Relaxed structures from a DFT study of an N dangling bond (backed by two Ga and one Al) near the interface of SiO2 on the polar faces of Al0.25Ga0.75N

They can include metastable forms and reference structures, such as a clean host or a free molecule. Learned potentials proposed many of the starting structures, and made any amorphous part.

A periodic cell (Al20Ga59H5N75O73Si33, charge -1), relaxed in HSE06:
265
Lattice="11.4786 0 0 -0.4415 11.4701 0 0.8757 -0.6175 24.9292" pbc="T T T"
N 8.498 7.183 0.501
N 2.31 8.823 0.472
N 4.622 11.061 0.613
N 9.405 4.163 0.698
N 3.296 5.705 0.721
N 0.168 6.433 0.729
N 5.427 7.931 0.71
N 6.244 4.891 0.763
N 1.874 0.415 0.883
N 7.23 1.905 0.892
N 10.758 9.559 0.859
N 7.783 10.323 0.869
N 10.382 1.134 0.954
N 4.139 2.692 0.977
N 1.026 3.378 1.015
Ga 10.308 7.7 1.239
Ga 4.093 9.295 1.231
Ga 3.732 0.853 1.324
Ga 11.204 4.647 1.339
Ga 8.037 5.404 1.257
Ga 1.926 7.012 1.278
Ga 7.223 8.512 1.32
Al 1.057 10.066 1.28
Ga 6.793 0.088 1.366
Ga 9.027 2.399 1.414
Ga 2.73 3.944 1.407
Al 5.011 6.161 1.383
Al 9.495 10.86 1.443
Al 0.607 1.7 1.486
Ga 5.905 3.169 1.515
N 10.273 7.724 3.223
N 4.108 9.224 3.236
N 1.106 9.971 3.208
N 6.774 0.086 3.318
N 3.726 0.85 3.303
N 11.144 4.712 3.327
N 8.028 5.452 3.251
N 5.007 6.22 3.287
N 1.975 7.006 3.271
N 7.159 8.482 3.269
N 9.439 10.788 3.32
N 0.618 1.6 3.371
N 8.975 2.405 3.365
N 5.915 3.203 3.429
N 2.838 4.001 3.392
Ga 1.949 0.315 3.882
Ga 10.322 1.117 3.933
Ga 4.12 2.658 3.946
Ga 1.031 3.434 3.872
Ga 9.389 4.214 3.929
Al 6.317 4.975 3.92
Al 3.264 5.741 3.914
Ga 0.162 6.479 3.877
Ga 8.515 7.219 3.892
Al 5.423 7.984 3.865
Al 2.383 8.75 3.883
Ga 10.783 9.5 3.856
Ga 7.66 10.27 3.914
Ga 4.572 11.019 3.92
Ga 7.214 1.874 3.97
N 1.942 0.331 5.837
N 6.322 4.972 5.822
N 3.234 5.76 5.825
N 5.415 8.023 5.782
N 2.403 8.735 5.818
N 10.772 9.511 5.813
N 10.309 1.107 5.876
N 7.188 1.836 5.911
N 4.116 2.642 5.897
N 0.993 3.441 5.854
N 9.431 4.212 5.885
N 0.186 6.457 5.864
N 8.52 7.244 5.851
N 7.62 10.305 5.878
N 4.598 11.003 5.891
Ga 0.615 1.628 6.441
Ga 2.771 3.952 6.429
Al 11.185 4.689 6.427
Al 1.926 6.98 6.42
Ga 10.301 7.74 6.449
Al 4.142 9.25 6.442
Ga 1.053 10.027 6.445
Ga 9.428 10.778 6.44
Al 6.764 0.084 6.477
Ga 3.699 0.837 6.472
Ga 8.978 2.396 6.452
Ga 5.894 3.185 6.481
Ga 8.076 5.461 6.512
Ga 5.009 6.245 6.495
Ga 7.173 8.504 6.489
N 11.18 4.661 8.325
N 1.928 6.957 8.332
N 6.757 0.104 8.378
N 3.67 0.878 8.437
N 0.644 1.576 8.4
N 8.972 2.382 8.376
N 5.863 3.226 8.443
N 2.807 3.914 8.38
N 10.269 7.765 8.402
N 4.177 9.225 8.361
N 1.06 10.085 8.417
N 9.433 10.762 8.382
N 8.031 5.441 8.47
N 5.06 6.243 8.497
N 7.13 8.478 8.46
Al 4.113 2.675 8.924
Ga 0.11 6.455 8.918
Ga 2.381 8.759 8.9
Al 1.945 0.366 9.015
Ga 10.307 1.1 8.951
Ga 7.204 1.907 9.011
Ga 1.03 3.387 9.013
Ga 9.414 4.163 9.002
Ga 3.277 5.674 9.014
Ga 7.652 10.278 8.989
Ga 4.56 11.033 9.009
Al 6.318 4.948 9.13
Ga 8.508 7.235 9.095
Al 5.42 8.002 9.143
Ga 10.768 9.529 9.054
N 4.082 2.718 10.77
N 0.149 6.483 10.846
N 2.354 8.687 10.841
N 10.294 1.113 10.86
N 9.429 4.103 10.919
N 7.685 10.288 10.911
N 1.974 0.378 10.973
N 7.25 1.91 10.963
N 0.987 3.305 10.966
N 3.201 5.717 11.005
N 8.528 7.238 11.04
N 4.525 11.014 11.005
N 6.31 4.927 11.095
Al 1.872 6.947 11.135
N 5.338 8.075 11.139
N 10.813 9.571 11.058
Ga 3.78 0.982 11.433
Ga 6.786 0.112 11.509
Al 0.539 1.538 11.533
Al 9.018 2.365 11.532
Ga 11.195 4.669 11.504
Ga 1.158 10.041 11.517
Ga 9.425 10.829 11.511
Ga 5.817 3.076 11.571
Ga 2.742 3.886 11.636
Ga 8.158 5.402 11.653
Ga 10.327 7.73 11.721
Ga 7.214 8.539 11.675
Al 3.935 9.327 11.655
Ga 4.968 6.213 11.789
O 5.104 2.023 13.039
O 2.72 9.698 13.111
O 11.711 0.951 13.152
O 9.314 2.136 13.225
H 2.794 3.776 13.161
O 11.378 5.143 13.242
H 10.539 7.845 13.239
O 6.931 -0.074 13.279
O 8.693 5.256 13.373
O 7.527 8.921 13.443
O 4.975 6.064 13.621
O 9.079 11.046 13.717
Si 10.297 1.084 13.93
Si 7.499 10.414 14.024
Si 10.083 5.238 14.177
Si 5.224 2.287 14.645
O 3.291 7.698 14.701
Si 3.02 9.276 14.696
O 6.389 3.433 14.799
O 4.39 10.064 14.948
Si 4.153 6.351 14.974
O 3.747 2.711 15.157
O 10.177 4.006 15.215
O 3.011 5.219 15.234
O 10.094 6.548 15.168
O 10.637 1.462 15.463
O 6.932 10.482 15.549
O 5.636 1.03 15.559
O 1.17 3.226 15.679
Si 2.701 3.743 15.822
O 1.877 9.555 15.81
O 7.764 5.584 15.907
Si 5.393 10.933 15.865
Si 11.082 2.948 15.994
Si 7.139 4.071 16.09
O 5.068 6.544 16.339
Si 8.958 6.663 16.291
O 8.648 8.259 16.528
O 8.162 3.006 16.741
O 10.921 9.657 16.658
O 5.958 4.253 17.186
Si 0.973 9.395 17.163
O 2.978 3.797 17.39
Si 9.475 9.389 17.362
O 4.932 10.591 17.366
O 10.644 3.044 17.562
O 8.607 10.735 17.64
Si 5.605 5.75 17.682
O 9.48 6.174 17.743
O 1.08 7.938 17.912
Si 9.094 2.96 18.076
O 1.446 10.538 18.229
O 6.934 6.272 18.502
O 4.396 5.63 18.735
Si 3.134 4.609 18.755
Si 5.391 -0.45 18.924
O 8.901 1.584 18.873
Si 8.448 5.775 18.928
O 9.876 8.91 18.856
Si 8.485 0.038 18.973
O 1.833 5.544 18.972
O 4.503 0.895 19.121
O 8.609 4.163 19.062
O 6.915 -0.06 19.201
Si 1.389 7.069 19.277
Si 1.699 -0.377 19.758
O 3.396 3.426 19.806
O 4.46 9.732 19.796
O 2.116 1.17 19.956
O 2.623 7.812 19.998
Si 3.595 1.851 20.088
Si 9.968 9.841 20.19
O 11.202 10.868 20.161
O 8.924 6.498 20.281
O 11.585 6.897 20.27
O 8.677 10.787 20.276
Si 3.28 9.099 20.725
O 2.151 10.251 20.799
Si 10.197 7.128 21.066
O 10.063 8.722 21.325
O 4.349 1.887 21.505
O 5.796 -0.25 22.112
O 3.643 8.64 22.238
Si 5.244 1.161 22.616
O 10.088 6.476 22.565
O 5.383 4.226 23.224
O 6.154 8.646 23.189
O 11.451 4.328 23.274
O 2.792 4.747 23.283
O 1.57 7.302 23.28
O 1.554 0.798 23.418
O 6.435 1.948 23.382
O 10.228 1.929 23.398
O 8.783 4.097 23.399
O 7.411 6.274 23.414
O 8.203 -0.556 23.603
O 4.691 6.627 23.567
O 8.745 8.347 23.585
Si 2.722 8.359 23.574
Ga 6.019 10.382 23.558
Ga 7.027 3.717 23.745
Ga 1.225 5.539 23.713
Si 8.962 6.762 23.695
O 2.061 9.848 23.713
O 10.336 10.37 23.662
O 4.137 0.654 23.753
Si 10.223 3.472 23.815
Ga 11.318 0.616 23.911
Si 4.22 5.084 23.852
Si 6.16 7.244 23.865
Si 8.871 9.87 24.033
Si 2.721 -0.052 24.054
H 8.07 1.257 24.798
H 11.578 9.041 24.769
H 5.096 2.107 24.893

A periodic cell (Al20Ga59H5N75O73Si33, charge +1), relaxed in HSE06:
265
Lattice="11.4786 0 0 -0.4415 11.4701 0 0.8757 -0.6175 24.9292" pbc="T T T"
N 8.495 7.176 0.49
N 2.298 8.841 0.454
N 4.629 11.061 0.601
N 9.391 4.15 0.696
N 3.291 5.714 0.73
N 0.16 6.45 0.715
N 5.422 7.931 0.698
N 6.233 4.891 0.751
N 1.901 0.401 0.906
N 7.22 1.9 0.88
N 10.759 9.565 0.86
N 7.785 10.315 0.857
N 10.354 1.121 0.957
N 4.13 2.69 0.963
N 1.012 3.399 1.13
Ga 8.018 5.412 1.247
Ga 10.287 7.718 1.235
Ga 4.097 9.299 1.22
Ga 3.762 0.84 1.332
Ga 11.123 4.719 1.31
Ga 1.924 7.037 1.267
Ga 7.219 8.507 1.309
Al 1.058 10.054 1.3
Ga 6.796 0.077 1.358
Ga 9.003 2.387 1.416
Ga 2.812 3.98 1.436
Al 5.021 6.176 1.38
Al 0.581 1.606 1.458
Ga 5.91 3.171 1.505
Al 9.48 10.841 1.451
N 8.04 5.449 3.241
N 10.28 7.718 3.216
N 4.113 9.226 3.225
N 1.108 9.977 3.214
N 6.781 0.085 3.309
N 3.738 0.852 3.302
N 0.628 1.635 3.347
N 11.183 4.685 3.303
N 5.013 6.219 3.28
N 1.98 7.015 3.257
N 7.166 8.48 3.26
N 9.448 10.788 3.322
N 8.976 2.401 3.36
N 5.917 3.204 3.416
N 2.825 3.995 3.388
Ga 1.97 0.313 3.883
Ga 10.313 1.114 3.934
Ga 9.376 4.203 3.921
Al 6.323 4.977 3.922
Al 3.275 5.761 3.916
Ga 0.179 6.5 3.873
Ga 8.518 7.222 3.897
Al 5.431 7.989 3.868
Al 2.396 8.759 3.89
Ga 10.789 9.498 3.87
Ga 7.662 10.267 3.922
Ga 4.585 11.012 3.927
Ga 7.209 1.866 3.973
Ga 4.142 2.646 3.958
Ga 1.048 3.426 3.954
N 1.945 0.342 5.827
N 6.335 4.974 5.816
N 3.242 5.756 5.814
N 0.195 6.45 5.846
N 8.532 7.248 5.848
N 5.424 8.027 5.779
N 2.413 8.74 5.813
N 10.784 9.51 5.815
N 10.33 1.112 5.869
N 7.201 1.84 5.906
N 4.123 2.651 5.893
N 1.006 3.443 5.881
N 9.456 4.215 5.868
N 7.632 10.309 5.877
N 4.607 11.008 5.888
Al 1.94 6.986 6.423
Al 6.774 0.085 6.488
Ga 3.71 0.84 6.484
Ga 0.627 1.622 6.48
Ga 8.989 2.394 6.456
Ga 5.909 3.19 6.492
Ga 2.792 3.962 6.462
Al 11.197 4.698 6.453
Ga 8.086 5.47 6.515
Ga 5.023 6.251 6.504
Ga 10.309 7.744 6.462
Ga 7.181 8.507 6.499
Al 4.152 9.254 6.455
Ga 1.064 10.029 6.46
Ga 9.439 10.774 6.451
N 11.194 4.668 8.335
N 1.939 6.962 8.323
N 6.771 0.108 8.381
N 3.682 0.886 8.433
N 0.66 1.578 8.418
N 8.99 2.386 8.373
N 5.875 3.228 8.441
N 2.819 3.921 8.392
N 10.289 7.772 8.407
N 4.188 9.232 8.365
N 1.077 10.095 8.422
N 9.451 10.767 8.385
N 8.047 5.444 8.464
N 5.07 6.247 8.493
N 7.145 8.482 8.461
Al 4.127 2.677 8.94
Ga 0.13 6.465 8.938
Ga 2.393 8.762 8.92
Ga 10.32 1.099 8.975
Ga 7.216 1.909 9.022
Ga 1.043 3.391 9.037
Ga 9.426 4.167 9.016
Ga 3.287 5.687 9.03
Ga 7.669 10.283 9.004
Ga 4.571 11.041 9.029
Al 1.969 0.369 9.055
Al 6.328 4.952 9.135
Ga 8.523 7.241 9.101
Ga 10.79 9.54 9.082
Al 5.432 8.009 9.152
N 4.095 2.727 10.774
N 10.309 1.115 10.872
N 9.442 4.105 10.921
N 0.165 6.488 10.86
N 2.369 8.687 10.851
N 7.707 10.292 10.916
N 2.005 0.389 11
N 7.263 1.915 10.967
N 0.998 3.309 10.98
N 3.211 5.723 11.01
N 8.544 7.242 11.041
N 4.54 11.024 11.012
N 6.322 4.932 11.092
N 5.352 8.079 11.139
N 10.84 9.58 11.083
Al 1.886 6.954 11.18
Ga 6.804 0.111 11.515
Ga 3.817 1.003 11.51
Al 9.032 2.368 11.547
Ga 11.203 4.671 11.522
Al 0.558 1.536 11.555
Ga 5.829 3.081 11.576
Ga 2.758 3.893 11.638
Ga 1.194 10.053 11.587
Ga 9.441 10.833 11.557
Ga 8.166 5.404 11.659
Ga 10.339 7.736 11.723
Ga 7.225 8.544 11.681
Al 3.952 9.335 11.654
Ga 4.981 6.218 11.799
O 5.069 1.982 13.024
O 2.679 9.739 13.104
O 11.717 0.932 13.162
O 9.329 2.134 13.234
H 2.805 3.779 13.165
O 6.942 -0.069 13.282
O 11.381 5.156 13.251
H 10.542 7.844 13.252
O 8.697 5.24 13.368
O 7.535 8.921 13.444
O 4.978 6.046 13.621
O 9.085 11.042 13.712
Si 10.305 1.08 13.947
Si 7.498 10.411 14.034
Si 10.081 5.234 14.186
Si 5.199 2.268 14.64
O 3.266 7.691 14.617
Si 3 9.271 14.684
O 6.375 3.405 14.769
O 4.387 10.036 14.918
Si 4.132 6.354 14.958
O 3.725 2.712 15.134
O 10.17 4 15.216
O 2.994 5.22 15.224
O 10.08 6.552 15.16
O 5.6 1.008 15.549
O 10.636 1.455 15.477
O 6.918 10.477 15.551
O 1.156 3.228 15.683
Si 2.687 3.744 15.818
O 1.879 9.538 15.815
O 7.746 5.583 15.88
Si 5.371 10.912 15.854
Si 11.071 2.947 16.007
Si 7.116 4.07 16.061
O 5.033 6.574 16.326
Si 8.937 6.661 16.281
O 8.635 8.257 16.521
O 10.918 9.641 16.648
O 8.135 3.012 16.73
O 5.921 4.268 17.138
Si 0.965 9.385 17.163
O 2.973 3.79 17.384
Si 9.47 9.382 17.352
O 4.896 10.571 17.35
O 10.618 3.046 17.569
O 8.61 10.731 17.63
Si 5.582 5.762 17.657
O 9.457 6.165 17.732
O 1.082 7.932 17.917
Si 9.063 2.96 18.067
O 1.43 10.532 18.231
O 6.913 6.273 18.481
Si 3.129 4.605 18.745
O 4.383 5.633 18.722
O 9.876 8.906 18.85
Si 5.376 -0.465 18.906
O 8.867 1.582 18.862
Si 8.421 5.769 18.913
Si 8.471 0.031 18.956
O 1.825 5.533 18.981
O 4.494 0.884 19.119
O 8.576 4.158 19.059
O 6.902 -0.089 19.18
Si 1.382 7.058 19.276
Si 1.685 -0.379 19.753
O 3.396 3.423 19.802
O 4.446 9.724 19.793
O 2.106 1.166 19.967
O 2.604 7.799 20.026
Si 3.587 1.847 20.072
Si 9.954 9.839 20.18
O 11.194 10.863 20.183
O 8.9 6.489 20.273
O 11.574 6.887 20.27
O 8.666 10.788 20.266
Si 3.264 9.1 20.714
O 2.139 10.255 20.804
Si 10.177 7.125 21.04
O 10.036 8.715 21.319
O 4.333 1.886 21.504
O 5.8 -0.245 22.1
O 3.627 8.667 22.249
Si 5.245 1.164 22.596
O 10.089 6.462 22.553
O 5.352 4.198 23.234
O 6.148 8.641 23.182
O 11.467 4.3 23.312
O 1.54 7.334 23.279
O 6.43 1.945 23.387
O 10.206 1.92 23.395
O 8.777 4.102 23.399
O 2.757 4.722 23.355
O 7.402 6.26 23.408
Ga 6.032 10.381 23.527
O 8.216 -0.558 23.598
O 4.684 6.615 23.562
O 8.738 8.335 23.581
Si 2.689 8.401 23.557
O 4.141 0.651 23.75
O 1.559 0.942 23.662
Ga 7.015 3.717 23.721
Ga 1.195 5.582 23.671
Si 8.959 6.749 23.673
O 2.003 9.89 23.691
O 10.35 10.353 23.651
Si 10.206 3.465 23.799
Si 4.209 5.082 23.849
Si 6.155 7.238 23.849
Ga 11.278 0.599 23.899
Si 8.875 9.857 24.017
Si 2.737 -0.04 24.081
H 8.06 1.251 24.786
H 11.583 9.051 24.771
H 5.098 2.105 24.878
